Relaxed structures: Pbcn Mo2C(010) on P3221 SiO2(10-10)

1 cell of Mo2C(010) on 1 of SiO2(10-10), with [100] along [1-210]; the film is strained by +3.4% and +3.2% in the plane and −3.3% along its normal. The learned potential PET-MAD placed the film on the substrate, for up to three pairs of terminations. DFT then relaxed up to 6 Å on each side of the interface, with the rest of the substrate held and the rest of the film rigid, and the same atoms of each slab alone.

The strained slab of Pbcn Mo2C(010) alone (8 C and 16 Mo atoms), relaxed in r2SCAN+rVV10:
24
Lattice="4.874 0 0 0 5.3827 0 0 0 24" pbc="T T F"
C 1.052 5.28 6.865
Mo 4.639 1.476 7.125
Mo 2.339 3.701 7.126
Mo 2.385 0.832 8.238
C 1.052 2.589 8.24
Mo 4.593 4.346 8.239
Mo 4.792 1.711 9.836
Mo 2.186 3.466 9.836
C 3.489 5.28 9.787
Mo 2.256 0.819 11.225
C 3.489 2.588 11.246
Mo 4.721 4.359 11.224
C 1.051 5.28 12.732
Mo 4.681 1.642 12.765
Mo 2.298 3.536 12.764
Mo 2.306 0.821 14.16
C 1.05 2.591 14.153
Mo 4.669 4.362 14.158
Mo 4.81 1.653 15.702
Mo 2.164 3.528 15.701
C 3.487 5.282 15.718
Mo 2.22 1.02 16.845
Mo 4.755 4.167 16.846
C 3.493 2.59 17.134

The interface (8 C, 16 Mo, 30 O and 15 Si atoms), relaxed in r2SCAN+rVV10:
69
Lattice="4.874 0 0 0 5.3827 0 0 0 46.08" pbc="T T F"
O 4.473 4.505 6.753
Si 4.843 3.753 8.004
O 4.135 2.419 8.546
O 1.075 4.196 9.1
O 2.128 1.178 9.69
Si 3.595 1.794 9.936
Si 1.16 5.38 10.212
O 4.555 0.599 10.443
O 3.562 2.972 11.039
O 1.696 4.76 11.595
Si 2.619 3.579 12.199
O 1.676 2.396 12.763
O 3.544 4.193 13.363
O 4.529 1.19 13.932
Si 1.132 1.794 14.158
Si 3.569 0 14.458
O 2.092 0.604 14.684
O 1.107 2.984 15.252
O 4.112 4.779 15.85
Si 0.173 3.588 16.418
O 4.112 2.398 16.987
O 1.107 4.193 17.584
O 2.092 1.19 18.153
Si 3.569 1.794 18.379
Si 1.132 0 18.679
O 4.529 0.604 18.905
O 3.544 2.984 19.473
O 1.675 4.779 20.071
Si 2.61 3.588 20.639
O 1.675 2.398 21.208
O 3.544 4.193 21.806
O 4.529 1.19 22.374
Si 1.132 1.794 22.6
Si 3.564 0.005 22.893
O 2.083 0.595 23.106
O 1.099 2.97 23.724
O 4.094 4.76 24.279
Si 0.024 3.474 24.826
O 3.905 2.215 25.102
O 0.691 3.91 26.23
O 2.19 0.608 26.333
Si 3.404 1.64 26.526
Si 1.06 5.177 27.177
O 4.632 0.839 27.275
O 3.059 2.888 27.467
C 1.35 4.941 28.976
Mo 2.337 3.144 29.236
Mo 0.38 1.422 29.41
Mo 2.462 0.524 30.647
C 3.701 2.296 30.566
Mo 0.068 4.05 30.65
Mo 0.034 1.332 32.104
Mo 2.528 3.218 32.115
C 3.71 4.969 32.109
Mo 2.467 0.506 33.56
C 1.277 2.275 33.584
Mo 0.082 4.048 33.551
Mo 0.046 1.342 35.044
Mo 2.492 3.227 35.047
C 1.268 4.976 35.038
Mo 2.472 0.523 36.534
C 3.705 2.281 36.485
Mo 0.064 4.04 36.531
Mo 0.056 1.322 37.913
Mo 2.486 3.233 37.919
C 3.705 4.971 38.04
Mo 2.205 0.509 39.245
Mo 0.325 4.048 39.246
C 1.267 2.28 39.419

The strained slab of Pbcn Mo2C(010) alone (8 C and 16 Mo atoms), relaxed in r2SCAN+rVV10:
24
Lattice="4.874 0 0 0 5.3827 0 0 0 24" pbc="T T F"
C 1.242 5.016 6.828
Mo 0.341 1.411 7.005
Mo 2.143 3.237 7.005
C 3.679 2.325 8.202
Mo 2.451 0.593 8.366
Mo 0.034 4.055 8.366
Mo 0.015 1.393 9.767
Mo 2.47 3.256 9.768
C 3.679 5.016 9.806
Mo 2.453 0.564 11.251
C 1.243 2.325 11.269
Mo 0.032 4.085 11.251
Mo 0.019 1.383 12.725
Mo 2.465 3.267 12.728
C 1.241 5.017 12.718
Mo 2.445 0.564 14.214
C 3.678 2.321 14.166
Mo 0.036 4.081 14.211
Mo 0.028 1.363 15.593
Mo 2.459 3.274 15.599
C 3.678 5.012 15.72
Mo 2.178 0.549 16.925
Mo 0.297 4.089 16.926
C 1.24 2.321 17.099

The interface (8 C, 16 Mo, 30 O and 15 Si atoms), relaxed in r2SCAN+rVV10:
69
Lattice="4.874 0 0 0 5.3827 0 0 0 44.8" pbc="T T F"
O 0.984 3.945 6.586
O 2.753 0.761 6.824
Si 1.468 5.165 7.375
Si 3.839 1.584 7.593
O 0.406 1.032 7.681
O 3.558 2.802 8.537
O 1.97 4.863 8.939
Si 2.636 3.586 9.635
O 1.626 2.469 10.21
O 3.572 4.16 10.821
O 4.532 1.18 11.344
Si 1.129 1.802 11.589
Si 3.569 0 11.89
O 2.092 0.604 12.116
O 1.107 2.984 12.684
O 4.112 4.779 13.282
Si 0.173 3.588 13.85
O 4.112 2.398 14.419
O 1.107 4.193 15.017
O 2.092 1.19 15.585
Si 3.569 1.794 15.811
Si 1.132 0 16.111
O 4.529 0.604 16.337
O 3.544 2.984 16.905
O 1.675 4.779 17.503
Si 2.61 3.588 18.071
O 1.675 2.398 18.64
O 3.544 4.193 19.238
O 4.529 1.19 19.806
Si 1.132 1.794 20.032
Si 3.569 0 20.332
O 2.092 0.604 20.558
O 1.107 2.984 21.126
O 4.108 4.778 21.725
Si 0.142 3.562 22.281
O 4.06 2.357 22.784
O 1.034 4.131 23.501
O 2.045 1.137 23.958
Si 3.504 1.783 24.184
Si 1.067 5.372 24.537
O 4.477 0.622 24.755
O 3.446 3.014 25.234
O 1.611 4.799 25.96
Si 2.547 3.529 26.494
O 1.537 2.272 26.88
C 3.459 4.257 27.899
Mo 2.211 0.597 28.146
Mo 4.849 2.647 28.298
Mo 4.774 5.183 29.349
C 3.473 1.591 29.397
Mo 2.229 3.395 29.575
Mo 2.308 0.707 30.962
Mo 4.63 2.501 31
C 0.983 4.325 30.952
C 1.041 1.597 32.414
Mo 2.271 3.377 32.382
Mo 4.66 5.237 32.376
Mo 2.225 0.673 33.922
Mo 4.715 2.568 33.921
C 3.469 4.311 33.889
C 3.468 1.623 35.31
Mo 2.213 3.393 35.315
Mo 4.724 5.235 35.317
Mo 2.354 0.685 36.859
Mo 4.582 2.559 36.858
C 1.03 4.314 36.875
Mo 4.637 0.052 38.002
Mo 2.299 3.198 38.003
C 1.037 1.622 38.291
